Relaxed structures from a DFT study of BH2F adsorbed on W(110)

They can include metastable forms and reference structures, such as a clean host or a free molecule. Learned potentials proposed many of the starting structures, and made any amorphous part.

A slab (BFH2W64), relaxed in rev-vdW-DF2 with the first 32 atoms held:
68
Lattice="10.9878 0 0 -3.6626 10.3594 0 0 0 22.5" pbc="T T F"
W 0 0 6
W 2.747 0 6
W 5.494 0 6
W 8.241 0 6
W -0.916 2.59 6
W 1.831 2.59 6
W 4.578 2.59 6
W 7.325 2.59 6
W -1.831 5.18 6
W 0.916 5.18 6
W 3.663 5.18 6
W 6.41 5.18 6
W -2.747 7.769 6
W 0 7.769 6
W 2.747 7.769 6
W 5.494 7.769 6
W 0.916 1.295 8.243
W 3.663 1.295 8.243
W 6.41 1.295 8.243
W 9.156 1.295 8.243
W 0 3.885 8.243
W 2.747 3.885 8.243
W 5.494 3.885 8.243
W 8.241 3.885 8.243
W -0.916 6.475 8.243
W 1.831 6.475 8.243
W 4.578 6.475 8.243
W 7.325 6.475 8.243
W -1.831 9.064 8.243
W 0.916 9.064 8.243
W 3.663 9.064 8.243
W 6.41 9.064 8.243
W 2.747 0 10.493
W 8.24 0.001 10.486
W 10.984 0.003 10.493
W 1.827 2.592 10.493
W 4.568 2.577 10.468
W 7.315 2.591 10.493
W 10.068 2.592 10.489
W 0.915 5.18 10.486
W 3.668 5.173 10.498
W 6.415 5.176 10.481
W 9.151 5.189 10.493
W -2.738 7.784 10.468
W 0.003 7.769 10.491
W 2.751 7.767 10.489
W 5.502 7.767 10.498
W 1.833 10.356 10.491
W 3.666 1.305 12.646
W -1.84 9.057 12.646
W 0.914 1.296 12.656
W 6.42 1.301 12.656
W 9.155 1.3 12.655
W -0.005 3.885 12.655
W 2.743 3.89 12.654
W 5.508 3.901 12.72
W 8.246 3.881 12.676
W -0.918 6.463 12.656
W 1.824 6.474 12.659
W 4.531 6.508 12.655
W 7.315 6.455 12.72
W 0.913 9.066 12.654
W 3.661 9.071 12.659
W 6.404 9.066 12.654
B 6.82 4.889 14.429
H 5.517 4.463 14.495
H 6.788 6.26 14.495
F 7.383 4.491 15.608

A slab (BFH2W64), relaxed in rev-vdW-DF2 with the first 32 atoms held:
68
Lattice="10.9878 0 0 -3.6626 10.3594 0 0 0 22.5" pbc="T T F"
W 0 0 6
W 2.747 0 6
W 5.494 0 6
W 8.241 0 6
W -0.916 2.59 6
W 1.831 2.59 6
W 4.578 2.59 6
W 7.325 2.59 6
W -1.831 5.18 6
W 0.916 5.18 6
W 3.663 5.18 6
W 6.41 5.18 6
W -2.747 7.769 6
W 0 7.769 6
W 2.747 7.769 6
W 5.494 7.769 6
W 0.916 1.295 8.243
W 3.663 1.295 8.243
W 6.41 1.295 8.243
W 9.156 1.295 8.243
W 0 3.885 8.243
W 2.747 3.885 8.243
W 5.494 3.885 8.243
W 8.241 3.885 8.243
W -0.916 6.475 8.243
W 1.831 6.475 8.243
W 4.578 6.475 8.243
W 7.325 6.475 8.243
W -1.831 9.064 8.243
W 0.916 9.064 8.243
W 3.663 9.064 8.243
W 6.41 9.064 8.243
W 2.744 0.001 10.494
W 5.496 0.002 10.496
W 10.985 0 10.486
W -0.915 2.589 10.488
W 1.831 2.59 10.489
W 4.577 2.589 10.493
W 7.329 2.583 10.489
W 0.907 5.187 10.496
W 3.658 5.181 10.487
W 6.401 5.17 10.479
W 9.145 5.18 10.494
W -2.734 7.766 10.492
W 0.016 7.776 10.471
W 2.752 7.768 10.486
W 5.5 7.763 10.493
W 4.581 10.358 10.49
W 5.479 3.886 12.646
W -1.833 9.083 12.634
W 0.918 9.064 12.645
W 0.915 1.299 12.659
W 3.669 1.296 12.663
W 6.416 1.298 12.659
W 9.161 1.288 12.658
W 0.018 3.864 12.654
W 2.745 3.882 12.658
W 8.24 3.868 12.658
W -0.898 6.454 12.715
W 1.84 6.47 12.661
W 4.561 6.478 12.663
W 7.28 6.49 12.713
W 3.664 9.065 12.656
W 6.409 9.072 12.66
B 8.65 5.701 14.393
H -1.23 6.452 14.555
H 7.572 6.512 14.551
F 8.615 4.798 15.424

A slab (BFH2W64), relaxed in rev-vdW-DF2 with the first 32 atoms held:
68
Lattice="10.9878 0 0 -3.6626 10.3594 0 0 0 22.5" pbc="T T F"
W 0 0 6
W 2.747 0 6
W 5.494 0 6
W 8.241 0 6
W -0.916 2.59 6
W 1.831 2.59 6
W 4.578 2.59 6
W 7.325 2.59 6
W -1.831 5.18 6
W 0.916 5.18 6
W 3.663 5.18 6
W 6.41 5.18 6
W -2.747 7.769 6
W 0 7.769 6
W 2.747 7.769 6
W 5.494 7.769 6
W 0.916 1.295 8.243
W 3.663 1.295 8.243
W 6.41 1.295 8.243
W 9.156 1.295 8.243
W 0 3.885 8.243
W 2.747 3.885 8.243
W 5.494 3.885 8.243
W 8.241 3.885 8.243
W -0.916 6.475 8.243
W 1.831 6.475 8.243
W 4.578 6.475 8.243
W 7.325 6.475 8.243
W -1.831 9.064 8.243
W 0.916 9.064 8.243
W 3.663 9.064 8.243
W 6.41 9.064 8.243
W 2.738 0.007 10.496
W 5.489 0.002 10.487
W 10.976 0 10.493
W -0.903 2.587 10.492
W 1.847 2.596 10.471
W 4.583 2.588 10.486
W 7.332 2.584 10.493
W 0.913 5.181 10.494
W 3.665 5.182 10.496
W 6.412 5.178 10.49
W 9.153 5.18 10.486
W -2.746 7.769 10.488
W 0 7.77 10.489
W 2.746 7.769 10.493
W 5.498 7.763 10.489
W 4.569 10.35 10.478
W -0.002 3.904 12.634
W 2.749 3.884 12.644
W 3.648 9.066 12.646
W 0.933 1.274 12.715
W 3.672 1.29 12.661
W 6.393 1.298 12.663
W 9.111 1.31 12.713
W 5.495 3.886 12.655
W 8.24 3.893 12.661
W -0.916 6.479 12.659
W 1.838 6.476 12.663
W 4.586 6.478 12.659
W 7.329 6.468 12.658
W -1.814 9.043 12.654
W 6.409 9.048 12.657
W 0.914 9.062 12.658
B 10.481 0.524 14.395
H 9.403 1.343 14.548
H 0.602 1.28 14.551
F 6.782 9.992 15.434

A slab (BFH2W64), relaxed in rev-vdW-DF2 with the first 32 atoms held:
68
Lattice="10.9878 0 0 -3.6626 10.3594 0 0 0 22.5" pbc="T T F"
W 0 0 6
W 2.747 0 6
W 5.494 0 6
W 8.241 0 6
W -0.916 2.59 6
W 1.831 2.59 6
W 4.578 2.59 6
W 7.325 2.59 6
W -1.831 5.18 6
W 0.916 5.18 6
W 3.663 5.18 6
W 6.41 5.18 6
W -2.747 7.769 6
W 0 7.769 6
W 2.747 7.769 6
W 5.494 7.769 6
W 0.916 1.295 8.243
W 3.663 1.295 8.243
W 6.41 1.295 8.243
W 9.156 1.295 8.243
W 0 3.885 8.243
W 2.747 3.885 8.243
W 5.494 3.885 8.243
W 8.241 3.885 8.243
W -0.916 6.475 8.243
W 1.831 6.475 8.243
W 4.578 6.475 8.243
W 7.325 6.475 8.243
W -1.831 9.064 8.243
W 0.916 9.064 8.243
W 3.663 9.064 8.243
W 6.41 9.064 8.243
W 5.504 0.013 10.468
W -0.912 2.587 10.493
W 1.832 2.589 10.486
W 4.576 2.593 10.491
W 7.325 2.59 10.493
W 0.907 5.183 10.498
W 3.659 5.182 10.489
W 6.406 5.181 10.491
W 9.147 5.166 10.468
W -2.742 7.761 10.494
W -0.005 7.774 10.481
W 2.741 7.777 10.498
W 5.495 7.769 10.486
W -3.659 10.357 10.489
W -0.906 10.358 10.493
W 4.582 10.357 10.493
W 6.406 1.285 12.646
W 8.249 3.892 12.646
W 0.917 1.29 12.656
W 3.652 1.289 12.656
W 9.158 1.294 12.656
W 0.005 3.883 12.654
W 2.749 3.878 12.659
W 5.496 3.883 12.654
W 1.878 6.442 12.655
W -0.906 6.494 12.72
W 4.585 6.475 12.659
W 7.327 6.487 12.656
W 0.901 9.049 12.719
W -1.837 9.068 12.677
W 3.666 9.06 12.654
W 6.415 9.065 12.656
B -0.404 8.056 14.43
H -0.377 6.683 14.493
H 0.899 8.485 14.493
F -0.958 8.448 15.614
